Relaxed structures: Fm-3m HfO2(110) on P-1 HfZrO4(001) [baddeleyite (001)]

3 cells of HfO2(110) on 2 of HfZrO4(001), with [001] along [100]; the film is strained by +1.6% and −2.8% in the plane and +1.6% along its normal. The learned potential PET-MAD placed the film on the substrate, for up to three pairs of terminations. DFT then relaxed up to 6 Å on each side of the interface, with the rest of the substrate held and the rest of the film rigid, and the same atoms of each slab alone.

The strained slab of Fm-3m HfO2(110) alone (33 Hf and 66 O atoms), relaxed in r2SCAN+rVV10:
99
Lattice="5.1182 0 0 0.0249 10.3871 0 0 0 32" pbc="T T F"
O 2.959 2.614 6.705
O 2.967 6.077 6.705
O 2.975 9.539 6.705
O 0.289 2.612 6.789
O 0.297 6.075 6.789
O 0.306 9.537 6.789
Hf 4.114 0.882 7.08
Hf 4.123 4.344 7.08
Hf 4.131 7.806 7.08
Hf 1.62 2.614 8.341
Hf 1.629 6.076 8.341
Hf 1.637 9.539 8.34
O 2.765 0.881 8.585
O 2.773 4.344 8.585
O 2.781 7.806 8.585
O 0.24 0.883 8.679
O 0.248 4.346 8.679
O 0.257 7.808 8.679
O 1.181 2.614 10.482
O 1.19 6.076 10.481
O 1.198 9.538 10.481
O 3.739 2.615 10.631
O 3.747 6.077 10.631
O 3.756 9.54 10.631
Hf 4.812 0.882 10.696
Hf 4.82 4.344 10.696
Hf 4.828 7.806 10.696
O 0.931 0.885 12.38
O 3.524 0.882 12.381
Hf 2.231 2.615 12.381
O 0.94 4.347 12.38
O 3.532 4.344 12.381
Hf 2.24 6.077 12.381
O 0.948 7.809 12.38
O 3.54 7.807 12.381
Hf 2.248 9.54 12.381
Hf 4.786 0.883 14.19
O 0.969 2.613 14.19
O 3.495 2.616 14.19
Hf 4.794 4.346 14.19
O 0.977 6.076 14.19
O 3.503 6.078 14.19
Hf 4.803 7.808 14.19
O 0.985 9.538 14.19
O 3.511 9.541 14.19
O 0.931 0.885 16
O 3.524 0.882 16
Hf 2.231 2.615 16
O 0.94 4.347 16
O 3.532 4.344 16
Hf 2.24 6.077 16
O 0.948 7.809 16
O 3.54 7.807 16
Hf 2.248 9.54 16
Hf 4.786 0.883 17.809
O 0.969 2.613 17.809
O 3.495 2.616 17.809
Hf 4.794 4.346 17.809
O 0.977 6.076 17.809
O 3.503 6.078 17.809
Hf 4.803 7.808 17.809
O 0.985 9.538 17.809
O 3.511 9.541 17.809
O 0.931 0.885 19.619
O 3.524 0.882 19.619
Hf 2.231 2.615 19.619
O 0.94 4.347 19.619
O 3.532 4.344 19.619
Hf 2.24 6.077 19.619
O 0.948 7.809 19.619
O 3.54 7.807 19.619
Hf 2.248 9.54 19.619
Hf 4.808 0.883 21.291
Hf 4.816 4.345 21.291
Hf 4.824 7.807 21.291
O 3.732 2.616 21.368
O 3.74 6.078 21.368
O 3.748 9.541 21.368
O 1.171 2.613 21.529
O 1.18 6.075 21.529
O 1.188 9.537 21.529
O 0.21 0.883 23.319
O 0.219 4.345 23.319
O 0.227 7.808 23.319
O 2.735 0.88 23.436
O 2.744 4.342 23.436
O 2.752 7.805 23.436
Hf 1.602 2.612 23.666
Hf 1.61 6.075 23.666
Hf 1.618 9.537 23.666
Hf 4.104 0.881 24.93
Hf 4.112 4.344 24.93
Hf 4.121 7.806 24.93
O 0.282 2.612 25.221
O 0.29 6.074 25.221
O 0.298 9.537 25.221
O 2.956 2.613 25.313
O 2.964 6.076 25.313
O 2.973 9.538 25.313

The interface (49 Hf, 130 O and 16 Zr atoms), relaxed in r2SCAN+rVV10:
195
Lattice="5.1182 0 0 0.0249 10.3871 0 0 0 53.76" pbc="T T F"
O 3.239 4.133 6.537
O 3.251 9.326 6.537
O 0.469 1.612 6.857
O 0.481 6.806 6.857
Hf 2.005 2.866 7.46
Hf 2.018 8.06 7.46
Zr 4.379 0.219 7.665
Zr 4.391 5.413 7.665
O 0.769 4.178 8.201
O 0.782 9.371 8.201
O 2.803 1.336 8.597
O 2.816 6.529 8.597
O 3.156 3.843 9.119
O 3.169 9.036 9.119
O 5.11 0.973 9.636
O 5.123 6.166 9.636
Zr 1.675 5.004 10.03
Zr 1.688 10.198 10.03
Hf 3.931 2.415 10.412
Hf 3.944 7.608 10.412
O 0.477 3.546 10.777
O 0.489 8.74 10.777
O 2.356 1.329 11.363
O 2.368 6.522 11.363
O 2.816 3.974 11.68
O 2.829 9.168 11.68
O 4.668 1.769 12.351
O 4.68 6.963 12.351
Hf 1.277 2.839 12.628
Hf 1.289 8.033 12.628
Zr 3.487 0.25 13.056
Zr 3.499 5.444 13.056
O 0.108 4.355 13.331
O 0.121 9.549 13.331
O 1.907 1.379 14.043
O 1.92 6.573 14.043
O 2.418 3.871 14.259
O 2.43 9.064 14.259
O 4.216 0.894 14.972
O 4.229 6.088 14.972
Zr 0.838 4.999 15.247
Zr 0.851 10.193 15.247
Hf 3.048 2.41 15.675
Hf 3.06 7.604 15.675
O 4.775 3.48 15.952
O 4.788 8.674 15.952
O 1.483 1.296 16.655
O 1.496 6.489 16.655
O 1.979 3.943 16.871
O 1.992 9.136 16.871
O 3.805 1.758 17.575
O 3.818 6.952 17.575
Hf 0.415 2.828 17.852
Hf 0.427 8.021 17.852
Zr 2.624 0.239 18.28
Zr 2.637 5.433 18.28
O 4.364 4.344 18.555
O 4.377 9.538 18.555
O 1.045 1.368 19.267
O 1.057 6.561 19.267
O 1.555 3.859 19.483
O 1.568 9.053 19.483
O 3.354 0.883 20.195
O 3.366 6.077 20.195
Zr 5.094 4.988 20.471
Zr 5.106 10.182 20.471
Hf 2.185 2.399 20.899
Hf 2.198 7.593 20.899
O 3.913 3.469 21.176
O 3.925 8.663 21.176
O 0.641 6.486 21.836
O 0.625 1.29 21.884
O 1.137 9.132 22.08
O 1.081 3.945 22.166
O 2.973 1.717 22.771
O 2.935 6.911 22.798
Hf 4.652 2.832 23.142
Hf 4.688 7.962 23.052
Zr 1.777 0.213 23.46
Zr 1.71 5.472 23.57
O 3.558 9.521 23.714
O 3.296 4.133 24.022
O 0.025 6.4 24.31
O 0.299 1.387 24.486
O 0.768 8.924 24.685
O 0.669 3.949 24.849
O 2.658 0.946 25.337
O 2.439 6.221 25.534
Zr 4.317 10.168 25.549
Zr 4.165 5.188 25.742
Hf 1.877 2.651 25.909
O 3.215 8.78 26.422
Hf 1.475 7.947 26.464
O 3.591 3.382 26.682
O 0.019 6.451 26.97
O 0.518 9.805 27.07
O 0.928 2.228 27.496
Hf 4.708 3.073 28.719
O 3.568 4.828 28.725
O 1.319 7.94 28.657
O 3.822 1.127 28.893
O 0.952 4.645 28.88
Hf 4.937 9.777 28.943
Hf 4.899 6.366 29.019
O 3.853 8.138 28.953
Hf 2.291 4.646 30.378
O 1.193 10.021 30.382
O 1.039 2.659 30.456
Hf 2.429 8.095 30.462
O 3.623 3.062 30.62
O 3.535 6.346 30.744
O 1.001 6.454 30.681
Hf 2.657 1.223 30.759
O 3.703 9.774 30.814
O 4.004 1.241 32.401
Hf 0.08 2.955 32.443
O 1.551 4.567 32.364
O 1.538 8.253 32.387
O 1.477 1.151 32.483
Hf 5.126 6.366 32.529
Hf 0.034 9.813 32.498
O 4.124 4.643 32.599
O 4.097 8.087 32.59
Hf 2.544 1.19 34.279
O 1.253 2.922 34.279
O 3.845 2.92 34.279
Hf 2.552 4.653 34.279
O 1.261 6.385 34.279
O 3.853 6.382 34.279
Hf 2.561 8.115 34.279
O 1.269 9.847 34.279
O 3.861 9.845 34.279
O 1.282 1.189 36.089
O 3.808 1.191 36.089
Hf 5.107 2.921 36.089
O 1.29 4.651 36.089
O 3.816 4.654 36.089
Hf 5.116 6.384 36.089
O 1.298 8.114 36.089
O 3.824 8.116 36.089
Hf 5.124 9.846 36.089
Hf 2.544 1.19 37.899
O 1.253 2.922 37.898
O 3.845 2.92 37.899
Hf 2.552 4.653 37.899
O 1.261 6.385 37.898
O 3.853 6.382 37.899
Hf 2.561 8.115 37.899
O 1.269 9.847 37.898
O 3.861 9.845 37.899
O 1.282 1.189 39.708
O 3.808 1.191 39.708
Hf 5.107 2.921 39.708
O 1.29 4.651 39.708
O 3.816 4.654 39.708
Hf 5.116 6.384 39.708
O 1.298 8.114 39.708
O 3.824 8.116 39.708
Hf 5.124 9.846 39.708
Hf 2.544 1.19 41.518
O 1.253 2.922 41.517
O 3.845 2.92 41.518
Hf 2.552 4.653 41.518
O 1.261 6.385 41.517
O 3.853 6.382 41.518
Hf 2.561 8.115 41.518
O 1.269 9.847 41.517
O 3.861 9.845 41.518
Hf 0.011 2.921 43.19
Hf 0.019 6.383 43.19
Hf 0.027 9.845 43.19
O 4.045 1.191 43.267
O 4.053 4.654 43.267
O 4.061 8.116 43.267
O 1.484 1.188 43.428
O 1.493 4.651 43.428
O 1.501 8.113 43.428
O 0.532 2.921 45.218
O 0.54 6.383 45.218
O 0.548 9.846 45.218
O 3.057 2.918 45.335
O 3.065 6.38 45.335
O 3.073 9.843 45.335
Hf 1.915 1.188 45.565
Hf 1.923 4.65 45.565
Hf 1.931 8.113 45.565
Hf 4.426 2.919 46.829
Hf 4.434 6.381 46.829
Hf 4.442 9.844 46.829
O 0.595 1.188 47.12
O 0.603 4.65 47.12
O 0.611 8.112 47.12
O 3.269 1.189 47.212
O 3.277 4.651 47.212
O 3.286 8.114 47.212
